Relaxed structures: P63/mmc Mg(10-10) on P63/m Ba4Ta2O9(0001)

4 cells of Mg(10-10) on 2 of Ba4Ta2O9(0001), with [1-21-3] along [11-20]; the film is strained by +0.4% and −3.4% in the plane and +1.2% along its normal. The learned potential PET-MAD placed the film on the substrate, for up to three pairs of terminations. DFT then relaxed up to 6 Å on each side of the interface, with the rest of the substrate held and the rest of the film rigid, and the same atoms of each slab alone.

The interface (Ba24Mg40O54Ta12), relaxed in r2SCAN+rVV10:
130
Lattice="6.0695 0 0 0 10.5126 0 0 0 51.84" pbc="T T F"
Ba 0.036 10.47 6.558
O 2.014 10.033 7.874
O 5.711 1.758 8.043
O 4.799 9.132 8.036
O 1.551 4.026 8.094
O 4.758 4.54 8.124
O 2.607 7.179 8.069
Ba 0.042 6.808 8.389
Ba 3.032 1.915 8.516
Ta 6.051 3.471 8.899
Ta 3.088 8.76 8.877
Ba 3.043 5.264 10.216
O 1.602 8.309 10.342
O 1.175 2.469 10.407
O 4.607 2.931 10.419
O 0.258 5 10.379
O 4.215 7.766 10.373
O 3.35 10.291 10.376
Ba 6.066 0.001 10.473
Ta 0 3.504 11.869
Ta 3.035 8.761 11.869
Ba 3.035 1.752 12.317
Ba 0 7.008 12.317
O 5.654 1.862 12.713
O 1.63 3.966 12.713
O 4.855 4.685 12.713
O 2.619 7.118 12.713
O 4.665 9.222 12.713
O 1.82 9.941 12.713
Ba 0 0 14.488
Ba 3.035 5.256 14.488
O 4.249 0.571 16.262
O 1.405 1.291 16.262
O 3.45 3.394 16.262
O 1.214 5.827 16.262
O 4.439 6.547 16.262
O 0.415 8.651 16.262
Ba 0 3.504 16.658
Ba 3.035 8.761 16.658
Ta 3.035 1.752 17.106
Ta 0 7.008 17.106
Ba 0 0 18.592
O 2.745 0.235 18.592
O 4.494 2.26 18.592
O 1.866 2.762 18.592
Ba 3.035 5.256 18.592
O 5.779 5.491 18.592
O 1.459 7.516 18.592
O 4.9 8.018 18.592
Ta 3.035 1.752 20.078
Ta 0 7.008 20.078
Ba 0 3.504 20.526
Ba 3.035 8.761 20.526
O 4.249 0.571 20.922
O 1.405 1.291 20.922
O 3.45 3.394 20.922
O 1.214 5.827 20.922
O 4.439 6.547 20.922
O 0.415 8.651 20.922
Ba 0 0 22.696
Ba 3.035 5.256 22.696
O 5.654 1.862 24.47
O 1.63 3.966 24.47
O 4.855 4.685 24.47
O 2.619 7.118 24.47
O 4.665 9.222 24.47
O 1.82 9.941 24.47
Ba 3.035 1.752 24.867
Ba 0 7.008 24.867
Ta 0 3.505 25.323
Ta 3.034 8.765 25.305
Ba 3.026 5.273 26.698
O 1.16 2.491 26.818
O 0.316 5.034 26.793
O 4.202 7.744 26.79
O 1.57 8.22 26.77
O 3.299 10.269 26.798
Ba 0.001 0.006 26.938
O 4.63 3.048 26.851
Ta 0.043 3.51 28.308
Ta 3.015 8.76 28.292
Ba 6.066 7.193 28.668
Ba 3.063 1.59 28.752
O 1.76 3.885 29.104
O 2.645 7.059 29.144
O 4.585 9.303 29.116
O 1.731 9.848 29.081
O 5.611 1.968 29.189
O 5.061 4.82 29.26
Ba 3.092 5.204 30.595
Mg 3.171 10.403 33.108
Mg 4.739 2.521 33.218
Mg 1.601 7.795 33.285
Mg 0.116 5.17 33.357
Mg 1.682 2.528 34.114
Mg 4.648 7.797 34.143
Mg 0.13 10.422 34.127
Mg 3.156 5.162 34.325
Mg 3.917 1.223 36.013
Mg 2.395 9.124 36.02
Mg 5.449 3.839 36.077
Mg 0.861 6.498 36.098
Mg 0.882 1.223 37.013
Mg 5.425 9.125 37.016
Mg 2.398 3.845 37.054
Mg 3.907 6.495 37.057
Mg 4.672 2.545 38.891
Mg 0.12 5.173 38.891
Mg 1.637 7.801 38.891
Mg 3.154 10.429 38.891
Mg 1.636 2.544 39.849
Mg 3.153 5.172 39.849
Mg 4.671 7.8 39.849
Mg 0.119 10.428 39.849
Mg 3.914 1.23 41.67
Mg 5.432 3.858 41.67
Mg 0.88 6.487 41.67
Mg 2.397 9.115 41.67
Mg 0.879 1.229 42.592
Mg 2.397 3.857 42.592
Mg 3.914 6.486 42.592
Mg 5.431 9.114 42.592
Mg 4.674 2.539 44.485
Mg 0.122 5.167 44.485
Mg 1.639 7.795 44.485
Mg 3.157 10.424 44.485
Mg 1.641 2.539 45.314
Mg 3.158 5.167 45.314
Mg 4.675 7.795 45.314
Mg 0.123 10.423 45.314

The strained slab of P63/mmc Mg(10-10) alone (Mg40), relaxed in r2SCAN+rVV10:
40
Lattice="6.0695 0 0 0 10.5126 0 0 0 25.6" pbc="T T F"
Mg 4.658 2.556 6.778
Mg 0.105 5.185 6.778
Mg 1.623 7.813 6.778
Mg 3.141 10.441 6.778
Mg 1.623 2.557 7.618
Mg 3.14 5.185 7.619
Mg 4.657 7.813 7.621
Mg 0.106 10.441 7.617
Mg 3.897 1.243 9.529
Mg 5.414 3.871 9.529
Mg 0.862 6.499 9.529
Mg 2.379 9.127 9.529
Mg 0.862 1.243 10.47
Mg 2.379 3.871 10.47
Mg 3.896 6.5 10.47
Mg 5.414 9.128 10.469
Mg 4.653 2.557 12.319
Mg 0.101 5.185 12.319
Mg 1.618 7.813 12.319
Mg 3.136 10.441 12.319
Mg 1.617 2.556 13.277
Mg 3.135 5.184 13.277
Mg 4.652 7.812 13.277
Mg 0.1 10.44 13.277
Mg 3.896 1.242 15.098
Mg 5.413 3.87 15.098
Mg 0.861 6.498 15.098
Mg 2.378 9.127 15.098
Mg 0.861 1.241 16.02
Mg 2.378 3.869 16.02
Mg 3.895 6.498 16.02
Mg 5.413 9.126 16.02
Mg 4.655 2.551 17.913
Mg 0.103 5.179 17.913
Mg 1.621 7.807 17.913
Mg 3.138 10.436 17.913
Mg 1.622 2.551 18.743
Mg 3.139 5.179 18.743
Mg 4.657 7.807 18.743
Mg 0.104 10.435 18.743
